Relaxed structures: PbZr0.25Ti0.75O3/PbSnO3 on KTaO3(001)

Each layer is strained to the substrate's lattice, and an alloy is one ordered cell. In a superlattice, the layers' middles were held while the interfaces relaxed.

Bulk PbZr0.25Ti0.75O3, strained in its (001) plane, started from a⁻a⁻c⁻ tilts (PbZr0.25Ti0.75O3), relaxed in r2SCAN:
{"group": "P-1", "cell": {"a": 5.643, "b": 5.643, "c": 7.989, "alpha": 90.04, "beta": 90.2, "gamma": 90.0}, "sites": [["O", "2i", 0.0157, 0.9747, 0.7406], ["O", "2i", 0.221, 0.7039, 0.0181], ["O", "2i", 0.2433, 0.2573, 0.5047], ["O", "2i", 0.2566, 0.756, 0.4819], ["O", "2i", 0.297, 0.2199, 0.9943], ["O", "2i", 0.4844, 0.5249, 0.7473], ["Pb", "2i", 0.0047, 0.5009, 0.7406], ["Pb", "2i", 0.4986, 0.9955, 0.743], ["Ti", "1b", 0, 0, 0.5], ["Ti", "1e", 0.5, 0.5, 0], ["Ti", "1h", 0.5, 0.5, 0.5], ["Zr", "1a", 0, 0, 0]]}

A superlattice of the two layers (72 O, 24 Pb, 11 Sn, 10 Ti and 3 Zr atoms), relaxed in r2SCAN:
120
Lattice="5.643 0 0 0 5.643 0 -0.0143 -0.2689 48.9069" pbc="T T T"
Sn 0.002 0.011 0.042
Ti 2.868 2.78 0.027
O 4.242 4.178 0.093
O 4.115 1.407 0.15
Pb 2.795 5.487 2.026
Pb 0.106 2.846 2.051
O 2.642 2.947 2.055
O 0.185 5.56 2.098
O 4.55 1.695 4.036
Sn 2.832 2.787 4.145
O 3.936 4.509 4.083
Sn 0.006 -0.021 4.168
O 1.707 1.099 4.228
O 1.127 3.919 4.261
Pb 2.878 -0.02 6.24
O 5.433 0.012 6.25
O 3.039 2.722 6.245
Pb 5.584 2.75 6.246
O 1.131 1.624 8.243
O 1.69 4.445 8.243
Sn 2.821 2.756 8.344
Sn 0 5.578 8.344
O 3.953 1.068 8.444
O 4.512 3.889 8.444
Pb 0.062 2.74 10.43
O 2.604 2.74 10.43
O 0.217 5.562 10.43
Pb 2.759 5.562 10.43
O 4.512 1.591 12.415
O 3.953 4.413 12.415
Sn 2.821 2.724 12.516
Sn 0 5.545 12.516
O 1.69 1.035 12.616
O 1.131 3.857 12.616
O 3.039 2.708 14.602
Pb 5.581 2.708 14.602
Pb 2.884 5.529 14.602
O 5.426 5.529 14.602
O 1.135 1.551 16.612
O 1.683 4.37 16.551
Sn 2.822 2.684 16.68
Sn 0 5.51 16.673
O 3.962 1.006 16.792
O 4.512 3.82 16.763
Pb 0.057 2.71 18.741
O 2.611 2.782 18.76
O 0.201 5.385 18.752
Pb 2.758 5.432 18.767
O 4.521 1.542 20.727
Sn 2.81 2.632 20.848
O 3.927 4.352 20.768
Sn 5.632 5.472 20.814
O 1.698 0.942 20.89
O 1.121 3.78 20.985
O 5.477 -0.074 22.861
Pb 5.549 2.536 22.921
O 2.996 2.719 22.928
Pb 2.842 5.29 22.916
O 1.297 1.459 24.879
O 1.608 4.18 24.871
Zr 0.004 5.404 24.936
O 4.087 1.209 25.041
Ti 2.813 2.562 24.963
O 4.268 3.942 25.048
O 0.132 -0.058 27.018
Pb 0.053 2.414 27.001
O 2.681 2.739 26.965
Pb 2.821 5.169 26.967
O 4.246 1.306 28.847
Ti 2.836 2.47 28.945
O 4.228 4.118 28.868
Ti -0.001 5.314 28.932
O 1.401 1.315 29.006
O 1.424 4.128 29.026
O 5.534 -0.054 30.854
Pb 0.011 2.455 30.872
O 2.935 2.681 30.914
Pb 2.821 5.216 30.861
O 1.665 4.182 32.786
O 1.237 1.462 32.877
Ti 2.816 2.608 32.931
Zr -0.005 5.43 32.931
O 4.395 3.755 32.984
O 3.967 1.034 33.075
O 2.669 2.684 34.949
Pb 0.017 2.609 34.984
O 0.142 5.339 35.003
Pb 2.809 5.396 35.002
O 4.257 1.219 36.779
Ti 2.814 2.594 36.925
O 4.186 4.041 36.879
Ti -0.008 5.416 36.925
O 1.442 1.148 36.97
O 1.371 3.969 37.07
Pb 2.818 -0.207 38.847
O 5.486 -0.151 38.847
O 2.958 2.505 38.9
Pb 5.61 2.579 38.865
O 1.64 4.168 40.804
O 1.221 1.457 40.862
Ti 2.838 2.53 40.897
Zr -0.003 5.368 40.934
O 3.98 1.056 41.024
O 4.326 3.797 40.982
O 0.114 -0.14 43.022
Pb 0.127 2.373 43.001
O 2.659 2.701 42.963
Pb 2.811 5.126 42.979
O 4.208 1.228 44.859
Ti 2.863 2.423 44.936
O 4.215 4.056 44.902
O 1.358 1.302 44.998
O 1.413 4.106 45.034
Ti -0.011 5.268 44.965
O 5.534 -0.084 46.895
Pb 0.135 2.385 46.895
O 2.856 2.644 46.931
Pb 2.822 5.105 46.928
O 1.539 4.091 48.83
O 1.297 1.346 48.891
